Relaxed structures from a DFT study of Al(acac)(CH3)2 adsorbed on Mo(111)

They can include metastable forms and reference structures, such as a clean host or a free molecule. Learned potentials proposed many of the starting structures, and made any amorphous part.

A slab (AlC7H13Mo108O2), relaxed in rev-vdW-DF2 with the first 54 atoms held:
131
Lattice="13.3588 0 0 -6.6794 11.5691 0 0 0 27.5" pbc="T T F"
Mo 0 2.571 6
Mo 4.453 2.571 6
Mo 8.906 2.571 6
Mo -2.226 6.427 6
Mo 2.227 6.427 6
Mo 6.679 6.427 6
Mo -4.453 10.284 6
Mo 0 10.284 6
Mo 4.453 10.284 6
Mo 2.227 1.286 6.909
Mo 6.679 1.286 6.909
Mo 11.132 1.286 6.909
Mo 0 5.142 6.909
Mo 4.453 5.142 6.909
Mo 8.906 5.142 6.909
Mo -2.226 8.998 6.909
Mo 2.226 8.998 6.909
Mo 6.679 8.998 6.909
Mo 0 0 7.818
Mo 4.453 0 7.818
Mo 8.906 0 7.818
Mo -2.227 3.856 7.818
Mo 2.226 3.856 7.818
Mo 6.679 3.856 7.818
Mo -4.453 7.713 7.818
Mo 0 7.713 7.818
Mo 4.453 7.713 7.818
Mo 0 2.571 8.727
Mo 4.453 2.571 8.727
Mo 8.906 2.571 8.727
Mo -2.226 6.427 8.727
Mo 2.227 6.427 8.727
Mo 6.679 6.427 8.727
Mo -4.453 10.284 8.727
Mo 0 10.284 8.727
Mo 4.453 10.284 8.727
Mo 2.227 1.286 9.636
Mo 6.679 1.286 9.636
Mo 11.132 1.286 9.636
Mo 0 5.142 9.636
Mo 4.453 5.142 9.636
Mo 8.906 5.142 9.636
Mo -2.226 8.998 9.636
Mo 2.226 8.998 9.636
Mo 6.679 8.998 9.636
Mo 0 0 10.545
Mo 4.453 0 10.545
Mo 8.906 0 10.545
Mo -2.227 3.856 10.545
Mo 2.226 3.856 10.545
Mo 6.679 3.856 10.545
Mo -4.453 7.713 10.545
Mo 0 7.713 10.545
Mo 4.453 7.713 10.545
Mo 0.002 2.571 11.461
Mo 4.452 2.571 11.463
Mo 8.91 2.572 11.469
Mo -2.223 6.433 11.464
Mo 2.224 6.429 11.467
Mo 6.681 6.424 11.465
Mo -4.447 10.282 11.461
Mo -0.001 10.281 11.462
Mo 4.447 10.284 11.466
Mo 2.223 1.289 12.39
Mo 6.683 1.285 12.398
Mo 11.135 1.286 12.402
Mo 0.002 5.136 12.363
Mo 4.448 5.135 12.406
Mo 8.912 5.135 12.402
Mo -2.219 9 12.392
Mo 2.218 8.994 12.402
Mo 6.679 8.998 12.388
Mo 4.451 0.002 13.288
Mo 8.905 -0.001 13.288
Mo -2.19 3.877 13.261
Mo 2.205 3.864 13.277
Mo 6.683 3.861 13.292
Mo -0.004 7.687 13.308
Mo 4.459 7.708 13.294
Mo 8.903 7.714 13.292
Mo -6.674 11.565 13.259
Mo -0.012 2.574 14.229
Mo -2.236 6.41 14.224
Mo 2.228 6.408 14.233
Mo 4.435 2.583 14.264
Mo 8.935 2.585 14.279
Mo 6.686 6.424 14.278
Mo -4.463 10.286 14.258
Mo 0.001 10.287 14.276
Mo 4.466 10.294 14.262
Mo 2.22 1.295 15.017
Mo 6.68 1.301 15.008
Mo 11.145 1.262 15.017
Mo 4.435 5.124 15.028
Mo 8.932 5.141 15.02
Mo -2.227 8.991 15.019
Mo 2.222 8.987 15.017
Mo 6.682 9.015 15.024
Mo 0.042 5.162 15.124
Mo 4.462 -0.001 15.733
Mo 6.683 3.85 15.735
Mo -4.462 7.73 15.738
Mo 4.47 7.713 15.731
Mo 2.211 11.559 15.733
Mo -0.037 7.78 15.785
Mo 6.691 11.526 15.801
Mo 2.234 3.761 15.888
Mo 11.121 3.845 15.878
C -0.307 5.66 17.362
C 1.033 5.097 17.455
H 0.936 0.918 17.567
H 12.409 0.869 17.568
C -1.586 4.976 17.635
H -0.332 6.723 17.725
O 1.24 3.743 17.795
H 2.003 7.018 17.773
O -1.518 3.582 17.877
H 3.11 5.628 17.865
C 2.088 5.972 18.105
H -2.743 6.727 18.093
C -0.008 0.951 18.175
H 9.786 5.189 18.462
C -2.601 5.704 18.479
Al -0.077 2.853 18.742
H 0.012 0.146 18.921
H 1.959 5.919 19.203
H -2.262 5.774 19.532
C -0.016 3.449 20.607
H -0.034 4.549 20.685
H 0.898 3.105 21.117
H -0.873 3.072 21.188

A slab (AlC7H13Mo108O2), relaxed in rev-vdW-DF2 with the first 54 atoms held:
131
Lattice="13.3588 0 0 -6.6794 11.5691 0 0 0 27.5" pbc="T T F"
Mo 0 2.571 6
Mo 4.453 2.571 6
Mo 8.906 2.571 6
Mo -2.226 6.427 6
Mo 2.227 6.427 6
Mo 6.679 6.427 6
Mo -4.453 10.284 6
Mo 0 10.284 6
Mo 4.453 10.284 6
Mo 2.227 1.286 6.909
Mo 6.679 1.286 6.909
Mo 11.132 1.286 6.909
Mo 0 5.142 6.909
Mo 4.453 5.142 6.909
Mo 8.906 5.142 6.909
Mo -2.226 8.998 6.909
Mo 2.226 8.998 6.909
Mo 6.679 8.998 6.909
Mo 0 0 7.818
Mo 4.453 0 7.818
Mo 8.906 0 7.818
Mo -2.227 3.856 7.818
Mo 2.226 3.856 7.818
Mo 6.679 3.856 7.818
Mo -4.453 7.713 7.818
Mo 0 7.713 7.818
Mo 4.453 7.713 7.818
Mo 0 2.571 8.727
Mo 4.453 2.571 8.727
Mo 8.906 2.571 8.727
Mo -2.226 6.427 8.727
Mo 2.227 6.427 8.727
Mo 6.679 6.427 8.727
Mo -4.453 10.284 8.727
Mo 0 10.284 8.727
Mo 4.453 10.284 8.727
Mo 2.227 1.286 9.636
Mo 6.679 1.286 9.636
Mo 11.132 1.286 9.636
Mo 0 5.142 9.636
Mo 4.453 5.142 9.636
Mo 8.906 5.142 9.636
Mo -2.226 8.998 9.636
Mo 2.226 8.998 9.636
Mo 6.679 8.998 9.636
Mo 0 0 10.545
Mo 4.453 0 10.545
Mo 8.906 0 10.545
Mo -2.227 3.856 10.545
Mo 2.226 3.856 10.545
Mo 6.679 3.856 10.545
Mo -4.453 7.713 10.545
Mo 0 7.713 10.545
Mo 4.453 7.713 10.545
Mo 0.004 2.569 11.465
Mo 4.457 2.567 11.467
Mo 8.906 2.579 11.454
Mo -2.228 6.433 11.463
Mo 2.229 6.428 11.466
Mo 6.68 6.423 11.466
Mo -4.453 10.283 11.46
Mo -0.004 10.283 11.461
Mo 4.454 10.284 11.468
Mo 2.235 1.28 12.402
Mo 6.691 1.29 12.374
Mo 11.137 1.289 12.399
Mo 0.002 5.146 12.398
Mo 4.459 5.14 12.401
Mo 8.905 5.141 12.395
Mo -2.231 9.007 12.4
Mo 2.228 9.001 12.401
Mo 6.678 8.999 12.399
Mo 8.891 0.022 13.238
Mo 4.474 0.015 13.291
Mo 13.353 0.007 13.288
Mo 6.687 3.834 13.274
Mo -2.22 3.866 13.252
Mo 2.229 3.854 13.299
Mo -0.004 7.709 13.295
Mo 4.449 7.709 13.292
Mo 8.906 7.704 13.289
Mo 8.905 2.551 14.213
Mo 0.032 10.297 14.223
Mo -0.004 2.598 14.262
Mo 4.489 2.574 14.256
Mo -2.208 6.408 14.261
Mo 2.225 6.436 14.286
Mo 6.67 6.408 14.275
Mo -4.457 10.282 14.268
Mo 4.41 10.298 14.272
Mo 2.24 1.281 15.017
Mo 11.15 1.311 15.018
Mo 0 5.142 15.031
Mo 4.461 5.129 15.023
Mo 8.912 5.14 15.026
Mo -2.228 9.014 15.012
Mo 2.218 8.995 15.028
Mo 6.67 8.998 15.008
Mo 6.708 1.26 15.137
Mo 2.238 3.863 15.738
Mo -0.003 7.712 15.742
Mo 4.466 7.703 15.736
Mo 8.903 7.709 15.732
Mo -6.672 11.564 15.728
Mo -2.243 11.554 15.776
Mo -2.228 3.864 15.851
Mo 6.716 3.93 15.86
Mo 2.288 11.559 15.893
Al 8.9 2.687 16.923
O 5.937 0.673 17.091
O 9.097 1.055 17.731
H 6.143 3.151 17.973
C 7.21 3.466 18.047
C 10.536 3.592 18.033
H -2.625 4.685 18.088
C 2.022 11.294 18.06
H 11.478 3.031 18.202
H 4.094 10.666 18.23
C -0.517 11.558 18.243
H 7.255 4.514 18.396
H -2.491 10.696 18.395
C 0.698 11.12 18.659
C 3.144 10.573 18.777
H 7.596 2.828 18.861
H 9.91 3.371 18.915
H 2.906 9.503 18.865
C -1.782 11.293 19.006
H 4.388 0.668 19.259
H 0.68 10.513 19.57
H 3.289 10.987 19.794
H -1.587 10.733 19.929

A slab (AlC7H13Mo108O2), relaxed in rev-vdW-DF2 with the first 54 atoms held:
131
Lattice="13.3588 0 0 -6.6794 11.5691 0 0 0 27.5" pbc="T T F"
Mo 0 2.571 6
Mo 4.453 2.571 6
Mo 8.906 2.571 6
Mo -2.226 6.427 6
Mo 2.227 6.427 6
Mo 6.679 6.427 6
Mo -4.453 10.284 6
Mo 0 10.284 6
Mo 4.453 10.284 6
Mo 2.227 1.286 6.909
Mo 6.679 1.286 6.909
Mo 11.132 1.286 6.909
Mo 0 5.142 6.909
Mo 4.453 5.142 6.909
Mo 8.906 5.142 6.909
Mo -2.226 8.998 6.909
Mo 2.226 8.998 6.909
Mo 6.679 8.998 6.909
Mo 0 0 7.818
Mo 4.453 0 7.818
Mo 8.906 0 7.818
Mo -2.227 3.856 7.818
Mo 2.226 3.856 7.818
Mo 6.679 3.856 7.818
Mo -4.453 7.713 7.818
Mo 0 7.713 7.818
Mo 4.453 7.713 7.818
Mo 0 2.571 8.727
Mo 4.453 2.571 8.727
Mo 8.906 2.571 8.727
Mo -2.226 6.427 8.727
Mo 2.227 6.427 8.727
Mo 6.679 6.427 8.727
Mo -4.453 10.284 8.727
Mo 0 10.284 8.727
Mo 4.453 10.284 8.727
Mo 2.227 1.286 9.636
Mo 6.679 1.286 9.636
Mo 11.132 1.286 9.636
Mo 0 5.142 9.636
Mo 4.453 5.142 9.636
Mo 8.906 5.142 9.636
Mo -2.226 8.998 9.636
Mo 2.226 8.998 9.636
Mo 6.679 8.998 9.636
Mo 0 0 10.545
Mo 4.453 0 10.545
Mo 8.906 0 10.545
Mo -2.227 3.856 10.545
Mo 2.226 3.856 10.545
Mo 6.679 3.856 10.545
Mo -4.453 7.713 10.545
Mo 0 7.713 10.545
Mo 4.453 7.713 10.545
Mo 0 10.284 11.449
Mo -0.001 2.574 11.465
Mo 4.452 2.575 11.466
Mo 8.908 2.576 11.466
Mo -2.236 6.425 11.46
Mo 2.237 6.425 11.459
Mo 6.681 6.431 11.464
Mo -4.457 10.281 11.467
Mo 4.459 10.279 11.467
Mo 2.228 1.284 12.406
Mo 6.681 1.29 12.384
Mo 11.133 1.285 12.406
Mo 4.46 5.145 12.4
Mo 8.902 5.144 12.4
Mo 0 5.151 12.407
Mo -2.234 8.992 12.367
Mo 2.237 8.991 12.367
Mo 6.68 8.998 12.407
Mo 0 7.71 13.231
Mo 0.001 0.011 13.306
Mo -2.216 3.859 13.302
Mo 2.219 3.86 13.301
Mo 6.68 3.858 13.289
Mo -4.445 7.722 13.3
Mo 4.447 7.721 13.301
Mo -2.235 11.551 13.257
Mo 2.238 11.551 13.256
Mo 0.002 10.282 14.138
Mo 8.923 2.549 14.257
Mo 0.004 2.585 14.288
Mo 4.44 2.551 14.26
Mo -2.212 6.438 14.26
Mo 2.215 6.437 14.259
Mo 6.681 6.422 14.291
Mo -4.425 10.303 14.281
Mo 4.425 10.304 14.276
Mo 2.252 1.28 15.04
Mo 6.681 1.263 14.974
Mo 11.111 1.279 15.039
Mo 4.458 5.133 15.027
Mo 8.904 5.134 15.027
Mo 0.001 5.208 15.042
Mo 6.68 9.011 15.024
Mo -2.187 8.984 15.058
Mo 2.188 8.983 15.057
Mo 0.002 0.009 15.744
Mo -2.217 3.87 15.739
Mo 2.222 3.869 15.738
Mo 6.681 3.864 15.764
Mo 4.502 7.681 15.753
Mo 8.863 7.682 15.754
Mo -2.175 11.549 15.8
Mo 2.18 11.546 15.801
Mo 0.001 7.833 15.869
H 7.53 2.17 17.468
C -1.303 9.178 17.48
C 1.308 9.175 17.483
O -1.385 10.634 17.542
O 1.392 10.631 17.544
H 5.725 2.202 17.693
C 0.002 8.614 17.863
H -3.434 8.984 17.881
H 3.438 8.975 17.887
C 6.686 1.855 18.125
H -2.472 7.494 18.192
H 2.473 7.488 18.195
C -2.471 8.592 18.262
C 2.474 8.586 18.266
Al 0.004 11.44 18.472
H 0 7.789 18.591
H 6.821 2.387 19.084
H -2.41 8.883 19.328
H 2.411 8.876 19.332
C 0.002 10.918 20.365
H -0.005 9.829 20.528
H -0.88 11.329 20.884
H 0.889 11.317 20.884

A slab (AlC7H13Mo108O2), relaxed in rev-vdW-DF2 with the first 54 atoms held:
131
Lattice="13.3588 0 0 -6.6794 11.5691 0 0 0 27.5" pbc="T T F"
Mo 0 2.571 6
Mo 4.453 2.571 6
Mo 8.906 2.571 6
Mo -2.226 6.427 6
Mo 2.227 6.427 6
Mo 6.679 6.427 6
Mo -4.453 10.284 6
Mo 0 10.284 6
Mo 4.453 10.284 6
Mo 2.227 1.286 6.909
Mo 6.679 1.286 6.909
Mo 11.132 1.286 6.909
Mo 0 5.142 6.909
Mo 4.453 5.142 6.909
Mo 8.906 5.142 6.909
Mo -2.226 8.998 6.909
Mo 2.226 8.998 6.909
Mo 6.679 8.998 6.909
Mo 0 0 7.818
Mo 4.453 0 7.818
Mo 8.906 0 7.818
Mo -2.227 3.856 7.818
Mo 2.226 3.856 7.818
Mo 6.679 3.856 7.818
Mo -4.453 7.713 7.818
Mo 0 7.713 7.818
Mo 4.453 7.713 7.818
Mo 0 2.571 8.727
Mo 4.453 2.571 8.727
Mo 8.906 2.571 8.727
Mo -2.226 6.427 8.727
Mo 2.227 6.427 8.727
Mo 6.679 6.427 8.727
Mo -4.453 10.284 8.727
Mo 0 10.284 8.727
Mo 4.453 10.284 8.727
Mo 2.227 1.286 9.636
Mo 6.679 1.286 9.636
Mo 11.132 1.286 9.636
Mo 0 5.142 9.636
Mo 4.453 5.142 9.636
Mo 8.906 5.142 9.636
Mo -2.226 8.998 9.636
Mo 2.226 8.998 9.636
Mo 6.679 8.998 9.636
Mo 0 0 10.545
Mo 4.453 0 10.545
Mo 8.906 0 10.545
Mo -2.227 3.856 10.545
Mo 2.226 3.856 10.545
Mo 6.679 3.856 10.545
Mo -4.453 7.713 10.545
Mo 0 7.713 10.545
Mo 4.453 7.713 10.545
Mo -0.001 2.571 11.457
Mo 4.454 2.572 11.469
Mo 8.907 2.574 11.465
Mo -2.224 6.428 11.464
Mo 2.227 6.433 11.466
Mo 6.68 6.422 11.466
Mo -4.446 10.282 11.463
Mo 0.001 10.282 11.464
Mo 4.448 10.283 11.462
Mo 2.227 1.288 12.408
Mo 6.681 1.288 12.402
Mo 11.138 1.292 12.395
Mo 0.006 5.138 12.357
Mo 4.448 5.136 12.401
Mo 8.912 5.133 12.408
Mo -2.218 8.995 12.398
Mo 2.221 9.004 12.394
Mo 6.68 8.997 12.387
Mo 6.682 11.562 13.247
Mo 4.451 0.002 13.289
Mo 8.91 0.005 13.29
Mo -2.205 3.865 13.27
Mo 2.205 3.877 13.259
Mo 6.679 3.863 13.299
Mo 0.002 7.686 13.3
Mo 4.463 7.712 13.293
Mo 8.902 7.705 13.295
Mo 0.018 2.574 14.224
Mo -2.234 6.405 14.232
Mo 2.241 6.422 14.221
Mo 4.415 2.584 14.281
Mo 8.93 2.587 14.276
Mo 6.677 6.42 14.286
Mo -4.463 10.279 14.255
Mo 0.002 10.286 14.286
Mo 4.466 10.286 14.257
Mo 2.215 1.279 15.025
Mo 6.679 1.302 15.012
Mo 11.148 1.303 15.015
Mo 4.42 5.137 15.035
Mo 8.942 5.125 15.037
Mo -2.23 8.985 15.011
Mo 2.236 8.997 15.017
Mo 6.681 9.012 15.022
Mo -0.011 5.119 15.103
Mo 8.905 0.005 15.733
Mo 6.682 3.848 15.738
Mo 4.467 7.727 15.738
Mo 8.892 7.714 15.736
Mo -2.212 11.556 15.731
Mo 0.022 7.791 15.754
Mo 6.672 11.525 15.788
Mo -2.162 3.811 15.886
Mo 2.227 3.909 15.906
C -0.735 5.031 17.405
C 0.693 5.395 17.426
H 12.372 0.795 17.524
H 0.86 6.481 17.592
H 0.896 0.604 17.682
O -1.108 3.695 17.76
H -1.427 7.07 17.805
O 1.649 3.25 17.943
C 1.83 4.638 17.899
H -2.701 5.848 17.884
C -1.638 6.029 18.115
C -0.084 0.789 18.198
H 3.088 6.261 18.526
Al 0.093 2.688 18.743
H 3.801 4.641 18.759
C 2.869 5.221 18.811
H 13.132 0.003 18.95
H -1.492 5.949 19.208
H 2.513 5.213 19.859
C 0.033 3.27 20.613
H 0.157 4.361 20.715
H -0.93 3.014 21.085
H 0.824 2.797 21.217

A slab (Mo108), relaxed in rev-vdW-DF2 with the first 54 atoms held:
108
Lattice="13.3588 0 0 -6.6794 11.5691 0 0 0 22.5" pbc="T T F"
Mo 0 2.571 6
Mo 4.453 2.571 6
Mo 8.906 2.571 6
Mo -2.226 6.427 6
Mo 2.227 6.427 6
Mo 6.679 6.427 6
Mo -4.453 10.284 6
Mo 0 10.284 6
Mo 4.453 10.284 6
Mo 2.227 1.286 6.909
Mo 6.679 1.286 6.909
Mo 11.132 1.286 6.909
Mo 0 5.142 6.909
Mo 4.453 5.142 6.909
Mo 8.906 5.142 6.909
Mo -2.226 8.998 6.909
Mo 2.226 8.998 6.909
Mo 6.679 8.998 6.909
Mo 0 0 7.818
Mo 4.453 0 7.818
Mo 8.906 0 7.818
Mo -2.227 3.856 7.818
Mo 2.226 3.856 7.818
Mo 6.679 3.856 7.818
Mo -4.453 7.713 7.818
Mo 0 7.713 7.818
Mo 4.453 7.713 7.818
Mo 0 2.571 8.727
Mo 4.453 2.571 8.727
Mo 8.906 2.571 8.727
Mo -2.226 6.427 8.727
Mo 2.227 6.427 8.727
Mo 6.679 6.427 8.727
Mo -4.453 10.284 8.727
Mo 0 10.284 8.727
Mo 4.453 10.284 8.727
Mo 2.227 1.286 9.636
Mo 6.679 1.286 9.636
Mo 11.132 1.286 9.636
Mo 0 5.142 9.636
Mo 4.453 5.142 9.636
Mo 8.906 5.142 9.636
Mo -2.226 8.998 9.636
Mo 2.226 8.998 9.636
Mo 6.679 8.998 9.636
Mo 0 0 10.545
Mo 4.453 0 10.545
Mo 8.906 0 10.545
Mo -2.227 3.856 10.545
Mo 2.226 3.856 10.545
Mo 6.679 3.856 10.545
Mo -4.453 7.713 10.545
Mo 0 7.713 10.545
Mo 4.453 7.713 10.545
Mo 0.001 2.57 11.462
Mo 4.454 2.571 11.462
Mo 8.907 2.571 11.462
Mo -2.225 6.427 11.462
Mo 2.227 6.427 11.462
Mo 6.68 6.427 11.462
Mo -4.452 10.283 11.462
Mo 0.001 10.283 11.462
Mo 4.454 10.283 11.462
Mo 2.227 1.285 12.405
Mo 6.68 1.285 12.405
Mo 11.133 1.285 12.405
Mo 0.001 5.141 12.405
Mo 4.454 5.142 12.405
Mo 8.906 5.141 12.405
Mo -2.226 8.998 12.405
Mo 2.227 8.998 12.405
Mo 6.68 8.998 12.405
Mo 0.001 -0.001 13.286
Mo 4.454 -0.001 13.285
Mo 8.907 -0.001 13.286
Mo -2.225 3.856 13.286
Mo 2.228 3.856 13.286
Mo 6.681 3.856 13.286
Mo -4.452 7.712 13.286
Mo 0.001 7.712 13.286
Mo 4.454 7.712 13.286
Mo 0.001 2.571 14.298
Mo 4.453 2.571 14.297
Mo 8.907 2.571 14.298
Mo -2.226 6.427 14.297
Mo 2.227 6.427 14.297
Mo 6.68 6.427 14.297
Mo -4.452 10.283 14.297
Mo 0.001 10.284 14.297
Mo 4.453 10.283 14.297
Mo 2.227 1.285 15.021
Mo 6.68 1.285 15.022
Mo 11.133 1.285 15.022
Mo 0.001 5.141 15.022
Mo 4.454 5.141 15.022
Mo 8.907 5.141 15.022
Mo -2.226 8.998 15.022
Mo 2.227 8.998 15.022
Mo 6.68 8.998 15.022
Mo -2.223 3.855 15.739
Mo 2.23 3.854 15.739
Mo 6.682 3.855 15.739
Mo -4.45 7.711 15.739
Mo 0.003 7.711 15.739
Mo 4.455 7.711 15.739
Mo -6.676 11.568 15.739
Mo -2.224 11.567 15.739
Mo 2.229 11.567 15.739
